Relaxed structures from a DFT study of Si on N's site at the I2 stacking fault on (0001) in GaN (P63mc)

They can include metastable forms and reference structures, such as a clean host or a free molecule. Learned potentials proposed many of the starting structures, and made any amorphous part.

A guest at one site (Ga120N119Si, charge -1), relaxed in r2SCAN:
240
Lattice="9.551 -5.5143 0 0 11.0286 0 -1.5918 -0.9191 25.9299" pbc="T T T"
N 4.775 -2.756 1.934
N 7.96 -2.756 1.938
N 0.001 0 1.939
N 3.185 0 1.937
N 6.368 0 1.936
N 1.592 2.758 1.937
N 4.777 2.758 1.934
N 7.959 2.757 1.938
N 0 5.513 1.934
N 3.184 5.514 1.936
N 6.367 5.514 1.938
N 1.593 8.271 1.938
Ga 6.366 -3.675 2.575
Ga 1.593 -0.919 2.58
Ga 4.778 -0.92 2.579
Ga 7.96 -0.916 2.579
Ga 0.001 1.839 2.58
Ga 3.186 1.839 2.575
Ga 6.365 1.837 2.579
Ga 1.592 4.598 2.579
Ga 4.774 4.594 2.579
Ga 7.959 4.595 2.579
Ga 0 7.35 2.575
Ga 3.186 7.351 2.579
N 6.363 -3.673 4.516
N 1.595 -0.921 4.524
N 4.78 -0.921 4.522
N 7.959 -0.914 4.522
N 0 1.842 4.524
N 3.189 1.841 4.516
N 6.363 1.835 4.522
N 1.592 4.601 4.522
N 4.771 4.593 4.522
N 7.957 4.594 4.524
N 0 7.347 4.516
N 3.189 7.35 4.522
Ga 4.775 -2.757 5.176
Ga 7.951 -2.752 5.159
Ga 0 0 5.164
Ga 3.192 0.005 5.159
Ga 6.368 0 5.177
Ga 7.959 2.748 5.159
Ga 1.6 2.762 5.159
Ga 4.777 2.758 5.176
Ga 0 5.513 5.176
Ga 3.184 5.514 5.177
Ga 6.359 5.519 5.159
Ga 1.592 8.262 5.159
N 4.773 -2.756 7.12
N 7.942 -2.747 7.095
N 0 0 7.108
N 3.202 0.01 7.095
N 6.368 0 7.12
N 7.959 2.737 7.095
N 1.61 2.767 7.095
N 4.779 2.759 7.12
N 0 5.511 7.12
N 3.184 5.514 7.12
N 6.35 5.524 7.095
N 1.592 8.251 7.095
Ga 1.621 -0.935 7.71
Ga 0 1.871 7.71
Ga 7.931 4.579 7.71
Ga 6.367 -3.676 7.769
Ga 4.777 -0.918 7.773
Ga 7.958 -0.918 7.773
Ga 3.185 1.839 7.77
Ga 6.368 1.837 7.773
Ga 1.594 4.596 7.773
Ga 4.775 4.596 7.773
Ga 0 7.352 7.769
Ga 3.184 7.351 7.773
N 1.65 -0.952 9.624
N 0 1.905 9.624
N 7.901 4.562 9.624
N 6.369 -3.677 9.718
N 4.781 -0.92 9.716
N 7.958 -0.914 9.716
N 3.183 1.838 9.718
N 6.365 1.834 9.716
N 1.594 4.6 9.716
N 4.771 4.595 9.716
N 3.187 7.349 9.716
N 0 7.354 9.718
Ga 0 0 10.12
Ga 4.774 -2.756 10.366
Ga 7.963 -2.76 10.371
Ga 3.18 -0.001 10.371
Ga 6.368 0 10.364
Ga 1.589 2.754 10.371
Ga 4.777 2.758 10.366
Ga 7.961 2.762 10.371
Ga 0 5.513 10.366
Ga 3.184 5.514 10.364
Ga 6.372 5.513 10.371
Ga 1.591 8.276 10.371
N 4.755 -2.745 12.321
N 7.897 -2.667 12.325
Si 0.001 0 12.319
N 3.293 0.01 12.325
N 6.368 0 12.315
N 7.913 2.658 12.325
N 1.655 2.847 12.325
N 4.797 2.769 12.321
N 0 5.49 12.321
N 3.184 5.515 12.315
N 6.259 5.524 12.325
N 1.638 8.173 12.325
Ga 7.765 -4.483 13.049
Ga 3.16 -1.824 12.962
Ga 6.318 -1.802 12.969
Ga 4.832 0.945 12.969
Ga 7.954 0.858 12.969
Ga 1.787 1.032 13.049
Ga 0 3.649 12.962
Ga 3.234 3.712 12.969
Ga 6.391 3.69 12.962
Ga 1.598 6.373 12.969
Ga 4.72 6.459 12.969
Ga 0 8.966 13.05
N 3.175 -1.833 14.926
N 6.344 -1.829 14.936
N 4.796 0.935 14.936
N 7.963 0.894 14.936
N 0 3.666 14.926
N 3.208 3.686 14.936
N 6.377 3.682 14.926
N 1.589 6.409 14.936
N 4.756 6.449 14.936
N 7.897 -4.559 15.025
N 1.655 0.955 15.025
N 0 9.119 15.025
Ga 6.322 -3.65 15.617
Ga 1.584 -0.914 15.561
Ga 4.761 -0.903 15.568
Ga 7.953 -0.94 15.568
Ga 0 1.828 15.561
Ga 6.389 1.843 15.568
Ga 3.229 1.864 15.617
Ga 1.599 4.575 15.568
Ga 4.791 4.611 15.568
Ga 7.968 4.6 15.561
Ga 0 7.3 15.617
Ga 3.163 7.357 15.568
N 1.592 -0.919 17.531
N 4.77 -0.912 17.528
N 7.956 -0.927 17.528
N 0 1.838 17.531
N 6.377 1.84 17.528
N 1.596 4.587 17.528
N 4.781 4.602 17.528
N 7.96 4.596 17.531
N 3.175 7.354 17.528
N 6.347 -3.664 17.564
N 3.205 1.85 17.564
N 0 7.328 17.564
Ga 7.956 -4.593 18.15
Ga 3.179 -1.835 18.159
Ga 6.36 -1.829 18.171
Ga 1.596 0.921 18.15
Ga 4.788 0.922 18.171
Ga 7.956 0.908 18.171
Ga 0 3.67 18.159
Ga 3.192 3.685 18.171
Ga 6.373 3.679 18.159
Ga 1.596 6.422 18.171
Ga 4.764 6.436 18.171
Ga 0 9.186 18.15
N 7.958 -4.594 20.112
N 3.185 -1.838 20.116
N 6.366 -1.834 20.123
N 1.594 0.92 20.112
N 4.78 0.919 20.123
N 7.957 0.916 20.123
N 0 3.677 20.116
N 3.186 3.681 20.123
N 6.367 3.676 20.116
N 1.595 6.43 20.123
N 4.772 6.433 20.123
N 0 9.189 20.112
Ga 6.368 -3.676 20.744
Ga 1.591 -0.918 20.742
Ga 0 1.837 20.742
Ga 3.184 1.838 20.744
Ga 7.961 4.596 20.742
Ga 0 7.353 20.744
Ga 4.774 -0.919 20.752
Ga 7.96 -0.921 20.753
Ga 6.369 1.84 20.753
Ga 1.592 4.594 20.752
Ga 4.778 4.596 20.753
Ga 3.183 7.354 20.753
N 6.368 -3.676 22.698
N 1.592 -0.919 22.697
N 4.775 -0.919 22.703
N 7.96 -0.92 22.703
N 0 1.838 22.697
N 3.184 1.838 22.698
N 6.368 1.839 22.704
N 1.592 4.595 22.703
N 4.777 4.595 22.704
N 7.96 4.596 22.697
N 0 7.353 22.698
N 3.184 7.353 22.703
Ga 7.96 -4.595 23.332
Ga 3.182 -1.837 23.334
Ga 6.367 -1.839 23.334
Ga 1.592 0.919 23.331
Ga 4.776 0.92 23.334
Ga 7.961 0.919 23.335
Ga 0.001 3.674 23.334
Ga 3.185 3.676 23.334
Ga 6.37 3.677 23.336
Ga 1.591 6.434 23.334
Ga 4.777 6.434 23.335
Ga 0 9.191 23.332
N 7.96 -4.595 25.282
N 3.183 -1.837 25.283
N 6.367 -1.838 25.283
N 1.592 0.919 25.282
N 4.776 0.919 25.283
N 7.96 0.919 25.284
N 0.001 3.675 25.283
N 3.184 3.676 25.283
N 6.368 3.677 25.285
N 1.592 6.433 25.283
N 4.776 6.434 25.284
N 0 9.191 25.282
Ga 3.183 -3.676 25.919
Ga 6.368 -3.676 25.921
Ga -1.591 -0.919 25.922
Ga 1.592 -0.919 25.921
Ga 4.776 -0.919 25.92
Ga 0 1.838 25.921
Ga 3.184 1.838 25.919
Ga 6.367 1.838 25.921
Ga -1.591 4.595 25.919
Ga 1.592 4.595 25.92
Ga 4.776 4.595 25.921
Ga 0.001 7.353 25.921

A guest at one site (Ga120N119Si, charge -1), relaxed in r2SCAN:
240
Lattice="9.551 -5.5143 0 0 11.0286 0 -1.5918 -0.9191 25.9299" pbc="T T T"
N 4.777 -2.756 1.946
N 7.961 -2.757 1.946
N 0.001 0 1.946
N 3.185 0.001 1.945
N 6.368 0 1.944
N 1.593 2.757 1.945
N 4.776 2.757 1.943
N 7.959 2.757 1.946
N 0.001 5.514 1.946
N 3.184 5.514 1.944
N 6.367 5.514 1.946
N 1.592 8.273 1.946
Ga 6.368 -3.676 2.582
Ga 1.593 -0.919 2.584
Ga 4.777 -0.919 2.584
Ga 7.96 -0.919 2.581
Ga 0.001 1.839 2.584
Ga 3.185 1.839 2.583
Ga 6.367 1.838 2.582
Ga 1.593 4.596 2.584
Ga 4.776 4.595 2.582
Ga 7.959 4.595 2.584
Ga 0.001 7.353 2.582
Ga 3.184 7.353 2.581
N 6.368 -3.676 4.527
N 1.593 -0.92 4.53
N 4.778 -0.92 4.531
N 7.96 -0.919 4.527
N 0 1.839 4.53
N 3.185 1.839 4.53
N 6.367 1.838 4.527
N 1.593 4.598 4.531
N 4.776 4.595 4.527
N 7.958 4.594 4.531
N 0.001 7.353 4.527
N 3.185 7.353 4.527
Ga 4.777 -2.76 5.17
Ga 7.958 -2.755 5.171
Ga -0.001 0 5.169
Ga 3.186 0 5.169
Ga 6.371 0.002 5.171
Ga 1.593 2.759 5.169
Ga 4.779 2.759 5.171
Ga 7.959 2.754 5.17
Ga -0.002 5.516 5.17
Ga 3.187 5.517 5.171
Ga 6.365 5.516 5.17
Ga 1.593 8.269 5.171
N 4.778 -2.764 7.113
N 7.955 -2.754 7.114
N -0.003 -0.002 7.113
N 3.189 -0.002 7.113
N 6.375 0.002 7.113
N 1.593 2.762 7.113
N 4.781 2.76 7.115
N 7.958 2.75 7.113
N -0.004 5.519 7.113
N 3.19 5.52 7.113
N 6.361 5.517 7.113
N 1.593 8.266 7.114
Ga 4.789 -0.926 7.746
Ga 1.593 4.61 7.746
Ga 7.948 4.588 7.746
Ga 6.369 -3.678 7.77
Ga 1.593 -0.923 7.75
Ga 7.962 -0.918 7.77
Ga -0.003 1.841 7.75
Ga 3.189 1.841 7.75
Ga 6.367 1.836 7.77
Ga 4.774 4.596 7.77
Ga -0.001 7.355 7.77
Ga 3.186 7.355 7.77
N 6.373 -3.682 9.715
N 1.593 -0.922 9.688
N 4.805 -0.935 9.678
N 7.968 -0.92 9.715
N -0.002 1.84 9.688
N 3.188 1.84 9.689
N 6.363 1.833 9.715
N 1.593 4.629 9.678
N 4.769 4.594 9.715
N 7.931 4.579 9.678
N -0.002 7.36 9.715
N 3.187 7.36 9.715
Ga -0.028 -0.016 10.294
Ga 3.213 -0.016 10.294
Ga 1.593 2.791 10.294
Ga 4.784 -2.757 10.363
Ga 7.966 -2.76 10.366
Ga 6.372 -0.006 10.363
Ga 4.77 2.754 10.366
Ga 7.952 2.757 10.363
Ga 0.004 5.521 10.363
Ga 3.181 5.521 10.363
Ga 6.364 5.508 10.363
Ga 1.593 8.279 10.366
N -0.056 -0.033 12.209
N 3.242 -0.033 12.209
N 1.593 2.823 12.209
N 4.783 -2.759 12.309
N 7.963 -2.759 12.317
N 6.373 -0.005 12.309
N 4.773 2.756 12.317
N 7.953 2.756 12.309
N 0.003 5.522 12.309
N 3.183 5.522 12.309
N 6.363 5.509 12.309
N 1.593 8.276 12.317
Ga 1.593 0.919 12.701
Ga 7.965 -4.599 12.965
Ga 3.186 -1.832 12.965
Ga 6.37 -1.839 12.968
Ga 4.772 0.915 12.965
Ga 7.96 0.919 12.956
Ga 0.007 3.674 12.965
Ga 3.178 3.675 12.965
Ga 6.367 3.676 12.968
Ga 1.593 6.435 12.968
Ga 4.776 6.434 12.956
Ga 0 9.197 12.965
N 7.851 -4.59 14.919
N 3.235 -1.934 14.919
N 6.35 -1.827 14.924
Si 1.592 0.919 14.894
N 4.885 0.924 14.919
N 7.96 0.919 14.906
N 6.386 3.687 14.924
N -0.058 3.769 14.919
N 3.243 3.769 14.919
N 1.593 6.413 14.924
N 4.776 6.434 14.906
N -0.05 9.094 14.919
Ga 6.313 -3.656 15.567
Ga 1.592 -1.142 15.634
Ga 4.754 -0.906 15.568
Ga 7.915 -0.881 15.567
Ga -0.193 1.95 15.634
Ga 6.423 1.858 15.567
Ga 3.378 1.95 15.634
Ga 1.592 4.57 15.568
Ga 4.821 4.634 15.567
Ga 7.982 4.608 15.568
Ga -0.01 7.295 15.567
Ga 3.195 7.295 15.567
N 6.353 -3.67 17.53
N 4.771 -0.916 17.533
N 7.947 -0.908 17.53
N 6.383 1.844 17.53
N 1.592 4.589 17.533
N 4.789 4.606 17.53
N 7.965 4.599 17.532
N -0.002 7.336 17.53
N 3.187 7.336 17.53
N 1.592 -0.988 17.605
N -0.059 1.873 17.604
N 3.244 1.873 17.605
Ga 1.593 0.919 18.079
Ga 7.936 -4.597 18.187
Ga 3.198 -1.858 18.187
Ga 6.363 -1.835 18.162
Ga 4.801 0.917 18.187
Ga 7.96 0.919 18.173
Ga -0.01 3.699 18.187
Ga 3.195 3.699 18.187
Ga 6.373 3.679 18.162
Ga 1.593 6.428 18.162
Ga 4.776 6.434 18.173
Ga -0.013 9.171 18.188
N 7.947 -4.602 20.141
N 3.196 -1.845 20.141
N 6.37 -1.839 20.123
N 1.593 0.919 20.084
N 4.789 0.913 20.141
N 7.96 0.919 20.129
N 0 3.691 20.141
N 3.185 3.691 20.141
N 6.366 3.675 20.123
N 1.592 6.436 20.123
N 4.776 6.434 20.129
N -0.011 9.183 20.141
Ga 1.592 -0.912 20.73
Ga 0.006 1.835 20.73
Ga 3.179 1.835 20.73
Ga 6.365 -3.674 20.762
Ga 4.782 -0.922 20.764
Ga 7.956 -0.917 20.761
Ga 6.371 1.841 20.761
Ga 1.592 4.602 20.764
Ga 4.78 4.597 20.761
Ga 7.954 4.592 20.765
Ga 0.001 7.349 20.762
Ga 3.184 7.349 20.761
N 6.366 -3.674 22.715
N 1.592 -0.918 22.696
N 4.778 -0.92 22.717
N 7.957 -0.918 22.715
N 0.002 1.838 22.696
N 3.183 1.838 22.696
N 6.37 1.841 22.715
N 1.592 4.597 22.717
N 4.779 4.596 22.715
N 7.958 4.595 22.717
N 0.001 7.35 22.715
N 3.184 7.35 22.715
Ga 7.963 -4.593 23.336
Ga 3.181 -1.836 23.336
Ga 6.368 -1.837 23.347
Ga 1.592 0.919 23.33
Ga 4.774 0.921 23.336
Ga 7.96 0.919 23.345
Ga 0 3.673 23.336
Ga 3.185 3.673 23.336
Ga 6.369 3.677 23.347
Ga 1.593 6.433 23.347
Ga 4.776 6.434 23.345
Ga 0.004 9.192 23.336
N 7.961 -4.594 25.29
N 3.183 -1.837 25.29
N 6.368 -1.838 25.297
N 1.592 0.919 25.286
N 4.775 0.92 25.29
N 7.96 0.919 25.296
N 0 3.675 25.29
N 3.185 3.675 25.29
N 6.368 3.677 25.297
N 1.593 6.434 25.297
N 4.776 6.434 25.296
N 0.002 9.191 25.29
Ga 3.184 -3.674 25.927
Ga 6.369 -3.677 25.927
Ga -1.59 -0.918 25.926
Ga 1.593 -0.918 25.925
Ga 4.775 -0.918 25.924
Ga 0.002 1.838 25.925
Ga 3.183 1.838 25.923
Ga 6.367 1.838 25.927
Ga -1.59 4.595 25.927
Ga 1.592 4.594 25.924
Ga 4.775 4.595 25.927
Ga 0.001 7.354 25.927

A guest at one site (Ga120N119Si, charge -1), relaxed in r2SCAN:
240
Lattice="9.551 -5.5143 0 0 11.0286 0 -1.5918 -0.9191 25.9299" pbc="T T T"
N 4.776 -2.764 1.929
N 7.954 -2.754 1.929
N -0.004 -0.003 1.922
N 3.184 -0.006 1.929
N 6.372 -0.003 1.922
N 1.588 2.759 1.929
N 4.78 2.759 1.929
N 7.965 2.76 1.929
N -0.005 5.516 1.929
N 3.184 5.519 1.922
N 6.373 5.516 1.929
N 1.593 8.265 1.929
Ga 6.368 -3.677 2.584
Ga 1.584 -0.925 2.565
Ga 4.785 -0.925 2.565
Ga 7.959 -0.919 2.584
Ga -0.009 1.833 2.565
Ga 3.184 1.837 2.565
Ga 6.377 1.833 2.565
Ga 1.592 4.605 2.565
Ga 4.777 4.605 2.565
Ga 7.96 4.595 2.584
Ga 0.001 7.352 2.584
Ga 3.184 7.351 2.584
N 6.368 -3.677 4.527
N 1.575 -0.932 4.5
N 4.794 -0.932 4.501
N 7.959 -0.919 4.529
N -0.019 1.828 4.501
N 3.184 1.837 4.506
N 6.387 1.828 4.5
N 1.591 4.616 4.501
N 4.778 4.616 4.5
N 7.961 4.595 4.529
N 0.001 7.352 4.527
N 3.184 7.351 4.529
Ga 3.184 -0.032 5.11
Ga 1.566 2.772 5.11
Ga 4.803 2.772 5.11
Ga 4.776 -2.76 5.179
Ga 7.957 -2.757 5.179
Ga 0.004 0.001 5.18
Ga 6.364 0.001 5.18
Ga 7.962 2.757 5.179
Ga -0.001 5.515 5.179
Ga 3.184 5.509 5.18
Ga 6.37 5.515 5.179
Ga 1.592 8.268 5.179
N 3.184 -0.063 7.019
N 1.539 2.788 7.019
N 4.83 2.788 7.019
N 4.774 -2.769 7.123
N 7.951 -2.751 7.123
N 0.015 0.008 7.132
N 6.353 0.008 7.132
N 7.968 2.764 7.123
N -0.01 5.517 7.123
N 3.184 5.496 7.132
N 6.378 5.517 7.123
N 1.594 8.26 7.123
Ga 3.184 1.837 7.532
Ga 6.368 -3.677 7.773
Ga 1.612 -0.923 7.777
Ga 4.756 -0.923 7.777
Ga 7.947 -0.912 7.775
Ga 0.008 1.856 7.777
Ga 6.361 1.856 7.777
Ga 1.58 4.579 7.777
Ga 4.789 4.579 7.777
Ga 7.972 4.602 7.775
Ga 3.184 7.337 7.775
Ga 0 7.352 7.773
N 6.368 -3.677 9.722
N 1.556 -1.023 9.73
N 4.812 -1.023 9.73
N 7.931 -0.903 9.727
Si 3.184 1.838 9.738
N -0.107 1.858 9.73
N 6.475 1.858 9.73
N 7.988 4.611 9.727
N 1.521 4.677 9.73
N 4.847 4.677 9.73
N 3.184 7.319 9.727
N 0.001 7.352 9.722
Ga 4.778 -2.822 10.373
Ga 7.902 -2.728 10.373
Ga 0.035 0.019 10.356
Ga 6.333 0.019 10.356
Ga 8.017 2.787 10.373
Ga -0.054 5.548 10.373
Ga 3.184 5.474 10.356
Ga 6.423 5.548 10.373
Ga 1.59 8.206 10.373
Ga 3.184 -0.224 10.472
Ga 1.399 2.868 10.472
Ga 4.969 2.868 10.472
N 4.771 -2.784 12.34
N 7.939 -2.741 12.34
N 0.014 0.007 12.324
N 6.354 0.007 12.324
N 7.98 2.774 12.34
N -0.025 5.523 12.34
N 3.184 5.498 12.324
N 6.393 5.523 12.34
N 1.597 8.244 12.34
N 3.184 -0.074 12.441
N 1.529 2.793 12.441
N 4.84 2.793 12.441
Ga 7.978 -4.58 12.966
Ga 3.184 -1.895 13.025
Ga 6.345 -1.831 12.966
Ga 1.6 0.923 12.972
Ga 4.768 0.923 12.972
Ga 7.942 0.934 12.966
Ga -0.048 3.703 13.025
Ga 3.184 3.666 12.973
Ga 6.416 3.703 13.025
Ga 1.588 6.409 12.966
Ga 4.781 6.409 12.966
Ga 0.023 9.198 12.966
N 7.967 -4.589 14.93
N 6.358 -1.835 14.93
N 1.591 0.918 14.944
N 4.777 0.918 14.944
N 7.952 0.925 14.93
N 3.184 3.677 14.944
N 1.59 6.423 14.93
N 4.778 6.423 14.93
N 0.01 9.193 14.93
N 3.184 -1.866 14.973
N -0.024 3.689 14.973
N 6.392 3.689 14.973
Ga 6.368 -3.677 15.559
Ga 1.598 -0.92 15.573
Ga 4.77 -0.92 15.573
Ga 7.94 -0.908 15.581
Ga 0.004 1.842 15.573
Ga 3.184 1.837 15.569
Ga 6.365 1.842 15.573
Ga 1.589 4.589 15.573
Ga 4.779 4.589 15.573
Ga 7.98 4.606 15.581
Ga 3.184 7.329 15.581
Ga 0 7.352 15.559
N 6.368 -3.677 17.518
N 1.593 -0.92 17.528
N 4.775 -0.92 17.528
N 7.952 -0.915 17.532
N 0.001 1.839 17.528
N 3.184 1.837 17.527
N 6.368 1.839 17.528
N 1.591 4.594 17.528
N 4.777 4.594 17.528
N 7.968 4.599 17.532
N 3.184 7.342 17.532
N 0 7.352 17.518
Ga 7.961 -4.592 18.158
Ga 3.184 -1.843 18.154
Ga 6.364 -1.84 18.158
Ga 1.593 0.919 18.156
Ga 4.775 0.919 18.156
Ga 7.959 0.922 18.157
Ga -0.003 3.677 18.154
Ga 3.184 3.675 18.156
Ga 6.371 3.677 18.153
Ga 1.589 6.43 18.158
Ga 4.779 6.43 18.157
Ga 0.004 9.188 18.158
N 7.959 -4.594 20.109
N 3.184 -1.84 20.107
N 6.367 -1.84 20.109
N 1.592 0.918 20.109
N 4.776 0.918 20.108
N 7.96 0.92 20.108
N -0.001 3.676 20.107
N 3.184 3.675 20.108
N 6.369 3.676 20.107
N 1.591 6.432 20.109
N 4.777 6.432 20.108
N 0.002 9.189 20.109
Ga 6.368 -3.677 20.744
Ga 1.593 -0.92 20.742
Ga 4.775 -0.92 20.741
Ga 7.959 -0.919 20.74
Ga 0.001 1.838 20.742
Ga 3.184 1.837 20.742
Ga 6.368 1.838 20.741
Ga 1.592 4.594 20.741
Ga 4.777 4.594 20.741
Ga 7.96 4.595 20.741
Ga 0 7.352 20.744
Ga 3.184 7.351 20.74
N 6.368 -3.677 22.691
N 1.593 -0.92 22.691
N 4.776 -0.92 22.691
N 7.96 -0.919 22.689
N 0.001 1.838 22.691
N 3.184 1.837 22.691
N 6.368 1.837 22.689
N 1.592 4.594 22.691
N 4.776 4.595 22.689
N 7.96 4.595 22.69
N 0 7.352 22.691
N 3.184 7.351 22.689
Ga 7.96 -4.596 23.329
Ga 3.184 -1.84 23.328
Ga 6.368 -1.839 23.327
Ga 1.592 0.918 23.329
Ga 4.777 0.919 23.328
Ga 7.959 0.918 23.328
Ga 0 3.676 23.328
Ga 3.185 3.676 23.328
Ga 6.368 3.675 23.326
Ga 1.593 6.433 23.327
Ga 4.776 6.432 23.328
Ga 0.001 9.189 23.329
N 7.958 -4.595 25.275
N 3.185 -1.841 25.274
N 6.369 -1.839 25.271
N 1.592 0.918 25.276
N 4.778 0.919 25.274
N 7.96 0.918 25.273
N -0.001 3.677 25.274
N 3.185 3.677 25.274
N 6.367 3.675 25.271
N 1.592 6.434 25.271
N 4.776 6.433 25.273
N 0 9.188 25.275
Ga 6.365 -3.675 25.916
Ga 1.592 -0.921 25.916
Ga 4.778 -0.921 25.912
Ga 7.957 -0.918 25.917
Ga -0.001 1.838 25.916
Ga 3.186 1.838 25.915
Ga 6.37 1.839 25.916
Ga 1.592 4.597 25.912
Ga 4.779 4.596 25.916
Ga 7.958 4.593 25.912
Ga 0.001 7.349 25.916
Ga 3.184 7.349 25.917
